Relaxed point defects in Ca9Ge2S8 (P21/m)

Each is one defect in a periodic cell, named by the atoms that it adds and removes. Nearby atoms may have rearranged, and its site needn't be the most stable one. Unless it was free, the lattice is the bulk crystal's, which may come from another functional.

One S vacancy (Ca144Ge32S127, net moment 1 μB), relaxed in r2SCAN:
303
Lattice="0 -11.4808 0 11.4705 -5.7404 0.096 0.4494 0 53.8655" pbc="T T T"
Ca 1.172 -10.238 1.083
Ca 1.227 -4.464 1.235
Ca 6.982 -10.217 1.305
Ca 6.901 -4.465 1.321
Ge 0.129 -1.629 1.526
Ge 5.853 -13.06 1.637
Ge 0.126 -7.467 1.61
Ge 3.972 -11.302 1.709
Ge 9.857 -11.321 1.714
Ge 5.816 -7.443 1.67
Ge 4.013 -5.632 1.716
Ge 9.765 -5.571 1.66
Ge 3.442 -2.319 1.707
Ge 9.102 -13.733 1.759
Ge 3.355 -8.098 1.795
Ge 9.16 -8.025 1.762
Ge 4.494 -12.7 3.767
Ge 10.246 -12.706 3.81
Ge 4.506 -6.981 3.803
Ge 10.3 -6.896 3.772
Ca 1.659 -6.935 4.216
Ca 1.672 -1.435 4.187
Ca 9.973 -15.529 4.274
Ca 7.383 -12.802 4.285
S 7.297 -9.965 4.349
Ca 4.567 -9.815 4.269
Ca 10.136 -9.785 4.302
Ca 7.421 -7.073 4.258
S 1.494 -4.2 4.298
S 7.195 -4.226 4.338
Ca 4.39 -4.076 4.284
S 1.59 -7.067 7.04
S 1.593 -1.284 7.028
S 10.185 -15.631 7.098
Ca 4.458 -12.765 7.1
S 7.326 -12.797 7.115
Ca 10.193 -12.76 7.139
Ca 1.569 -9.916 7.1
S 4.421 -9.898 7.077
Ca 7.314 -9.922 7.113
S 10.172 -9.889 7.14
S 7.334 -7.053 7.104
Ca 4.463 -7.026 7.097
Ca 10.199 -7.016 7.138
Ca 1.558 -4.175 7.067
S 4.42 -4.156 7.102
Ca 7.287 -4.186 7.106
S 4.449 -12.786 9.909
S 1.576 -9.923 9.896
Ca 4.451 -9.917 9.933
Ca 7.322 -7.055 9.95
Ca 1.584 -7.049 9.904
S 4.451 -7.049 9.908
S 1.575 -4.182 9.902
Ca 4.445 -4.177 9.935
S 7.314 -4.186 9.949
Ca 1.585 -1.315 9.902
Ca 10.175 -15.655 9.972
Ca 7.32 -12.796 9.954
S 10.19 -12.788 9.952
S 7.311 -9.925 9.954
Ca 10.179 -9.915 9.979
S 10.192 -7.042 9.951
Ca 1.582 -9.935 12.745
S 1.584 -7.065 12.733
Ca 1.582 -4.194 12.745
S 1.584 -1.323 12.732
S 10.186 -15.673 12.803
Ca 4.452 -12.803 12.768
S 7.32 -12.806 12.784
Ca 10.187 -12.803 12.813
S 4.448 -9.933 12.76
Ca 7.318 -9.935 12.793
S 10.185 -9.932 12.808
Ca 4.453 -7.063 12.767
S 7.32 -7.065 12.782
Ca 10.187 -7.062 12.813
S 4.45 -4.193 12.762
Ca 7.318 -4.195 12.791
S 4.453 -12.818 15.6
Ca 7.321 -12.819 15.63
S 10.189 -12.818 15.646
S 1.585 -9.948 15.577
Ca 4.453 -9.948 15.607
S 7.321 -9.948 15.626
Ca 1.586 -7.078 15.582
S 4.454 -7.078 15.599
Ca 7.321 -7.078 15.63
S 10.189 -7.077 15.646
S 1.585 -4.208 15.577
Ca 4.453 -4.207 15.607
S 7.321 -4.208 15.625
Ca 1.586 -1.337 15.582
Ca 10.188 -15.688 15.653
Ca 10.188 -9.947 15.654
Ca 4.456 -12.832 18.446
Ca 1.588 -9.962 18.422
S 4.456 -9.962 18.442
S 1.588 -7.092 18.418
Ca 4.456 -7.092 18.445
Ca 1.588 -4.221 18.422
S 4.456 -4.221 18.442
S 1.588 -1.351 18.418
S 10.191 -15.702 18.489
S 7.323 -12.832 18.466
Ca 10.191 -12.832 18.493
Ca 7.323 -9.962 18.47
S 10.191 -9.962 18.49
S 7.323 -7.092 18.466
Ca 10.191 -7.091 18.493
Ca 7.324 -4.222 18.47
Ca 10.193 -15.716 21.333
S 4.458 -12.846 21.283
Ca 7.326 -12.846 21.31
S 10.193 -12.846 21.331
S 1.59 -9.976 21.259
Ca 4.458 -9.976 21.286
S 7.326 -9.976 21.308
Ca 10.193 -9.976 21.333
Ca 1.59 -7.106 21.261
S 4.458 -7.106 21.283
Ca 7.326 -7.106 21.309
S 10.193 -7.106 21.331
S 1.59 -4.235 21.26
Ca 4.458 -4.236 21.286
S 7.326 -4.236 21.308
Ca 1.59 -1.365 21.261
Ca 4.46 -12.86 24.126
S 7.328 -12.86 24.149
Ca 1.593 -9.99 24.102
S 4.46 -9.99 24.125
Ca 7.328 -9.99 24.15
S 1.593 -7.12 24.101
Ca 4.46 -7.12 24.126
S 7.328 -7.12 24.149
Ca 1.593 -4.25 24.102
S 4.46 -4.25 24.125
Ca 7.328 -4.25 24.15
S 1.593 -1.379 24.101
S 10.196 -15.73 24.173
Ca 10.196 -12.86 24.174
S 10.196 -9.99 24.173
Ca 10.196 -7.12 24.174
S 1.595 -10.004 26.942
Ca 1.595 -7.134 26.942
S 1.595 -4.264 26.943
Ca 1.595 -1.393 26.942
Ca 10.198 -15.745 27.014
S 4.463 -12.874 26.967
Ca 7.33 -12.874 26.99
S 10.198 -12.874 27.014
Ca 4.463 -10.004 26.966
S 7.33 -10.004 26.991
Ca 10.198 -10.004 27.014
S 4.463 -7.134 26.967
Ca 7.33 -7.134 26.99
S 10.198 -7.134 27.014
Ca 4.463 -4.264 26.966
S 7.33 -4.264 26.991
Ca 4.465 -12.888 29.807
S 7.333 -12.888 29.832
Ca 1.598 -10.018 29.783
S 4.465 -10.018 29.808
Ca 7.333 -10.018 29.831
S 1.598 -7.148 29.784
Ca 4.465 -7.148 29.807
S 7.333 -7.148 29.832
Ca 1.598 -4.278 29.783
S 4.465 -4.278 29.808
Ca 7.333 -4.278 29.831
S 1.598 -1.408 29.784
S 10.2 -15.759 29.856
Ca 10.2 -12.888 29.855
S 10.2 -10.018 29.856
Ca 10.2 -7.148 29.855
S 4.468 -12.902 32.65
S 1.6 -10.032 32.626
Ca 4.468 -10.032 32.648
Ca 1.6 -7.162 32.624
S 4.467 -7.162 32.65
S 1.6 -4.292 32.625
Ca 4.467 -4.292 32.648
Ca 1.6 -1.422 32.623
Ca 10.203 -15.773 32.696
Ca 7.335 -12.903 32.672
S 10.203 -12.903 32.697
S 7.335 -10.032 32.674
Ca 10.203 -10.032 32.696
Ca 7.335 -7.162 32.672
S 10.203 -7.162 32.697
S 7.335 -4.292 32.674
S 10.205 -15.787 35.539
Ca 4.47 -12.917 35.488
S 7.338 -12.917 35.515
Ca 10.205 -12.917 35.536
Ca 1.602 -10.046 35.464
S 4.47 -10.046 35.491
Ca 7.337 -10.046 35.512
S 10.205 -10.046 35.539
S 1.602 -7.176 35.467
Ca 4.47 -7.176 35.488
S 7.337 -7.176 35.515
Ca 10.205 -7.176 35.536
Ca 1.602 -4.306 35.464
S 4.47 -4.306 35.491
Ca 7.337 -4.306 35.512
S 1.602 -1.436 35.467
S 4.473 -12.93 38.332
S 1.604 -10.061 38.309
Ca 4.472 -10.06 38.329
Ca 1.605 -7.191 38.304
S 4.472 -7.19 38.332
S 1.604 -4.32 38.309
Ca 4.472 -4.32 38.329
Ca 1.605 -1.45 38.304
Ca 10.207 -15.801 38.377
Ca 7.34 -12.931 38.353
S 10.208 -12.93 38.38
S 7.339 -10.061 38.358
Ca 10.207 -10.06 38.377
Ca 7.34 -7.191 38.353
S 10.208 -7.19 38.38
S 7.339 -4.32 38.357
Ca 1.606 -10.076 41.144
S 1.608 -7.206 41.149
Ca 1.606 -4.336 41.143
S 1.608 -1.465 41.148
S 10.208 -15.814 41.222
Ca 4.476 -12.944 41.171
S 7.343 -12.946 41.198
Ca 10.211 -12.944 41.219
S 4.473 -10.073 41.175
Ca 7.341 -10.076 41.192
S 10.208 -10.073 41.223
Ca 4.476 -7.203 41.172
S 7.343 -7.205 41.198
Ca 10.21 -7.203 41.218
S 4.473 -4.333 41.175
Ca 7.341 -4.335 41.192
S 4.481 -12.955 44.01
Ca 7.348 -12.962 44.033
S 1.605 -10.093 44
Ca 4.473 -10.085 44.011
S 7.341 -10.092 44.05
Ca 1.613 -7.223 43.983
S 4.481 -7.214 44.012
Ca 7.347 -7.222 44.033
S 1.605 -4.353 43.999
S 7.339 -4.352 44.048
Ca 4.473 -4.344 44.011
Ca 1.613 -1.482 43.98
Ca 10.208 -15.825 44.057
S 10.216 -12.954 44.059
Ca 10.208 -10.085 44.059
S 10.215 -7.214 44.057
Ca 1.598 -10.118 46.807
S 1.625 -7.245 46.824
Ca 1.598 -4.38 46.802
S 1.625 -1.509 46.816
S 10.196 -15.829 46.899
Ca 4.494 -12.959 46.872
S 7.361 -12.986 46.878
Ca 10.227 -12.958 46.921
S 4.468 -10.088 46.855
Ca 7.334 -10.117 46.855
S 10.2 -10.089 46.906
Ca 4.493 -7.218 46.876
S 7.36 -7.244 46.878
Ca 10.225 -7.219 46.917
Ca 7.329 -4.377 46.852
S 4.465 -4.348 46.859
S 4.542 -12.929 49.638
Ca 1.653 -7.335 49.65
S 4.543 -7.186 49.641
Ca 1.653 -1.61 49.629
Ca 10.123 -15.812 49.729
Ca 7.386 -13.078 49.71
S 10.271 -12.928 49.688
Ca 4.41 -10.072 49.69
Ca 10.134 -10.073 49.746
Ca 7.385 -7.336 49.712
S 10.272 -7.189 49.681
Ca 4.402 -4.334 49.704
Ge 1.547 -10.187 50.174
Ge 1.545 -4.445 50.23
Ge 7.282 -10.181 50.291
Ge 7.276 -4.44 50.302
Ge 1.913 -11.649 52.214
Ge 2.651 -9.212 52.235
Ge 7.653 -11.645 52.334
Ge 1.922 -5.902 52.276
Ge 7.643 -5.906 52.344
Ge 2.647 -3.459 52.289
Ge 11.618 -15.535 52.352
Ge 8.384 -14.953 52.367
Ge 5.886 -9.793 52.383
Ge 11.619 -9.798 52.42
Ge 8.389 -9.21 52.355
Ge 5.877 -4.052 52.389
Ca 4.749 -12.704 52.663
Ca 10.496 -12.72 52.704
Ca 4.741 -6.987 52.685
Ca 10.485 -6.974 52.675
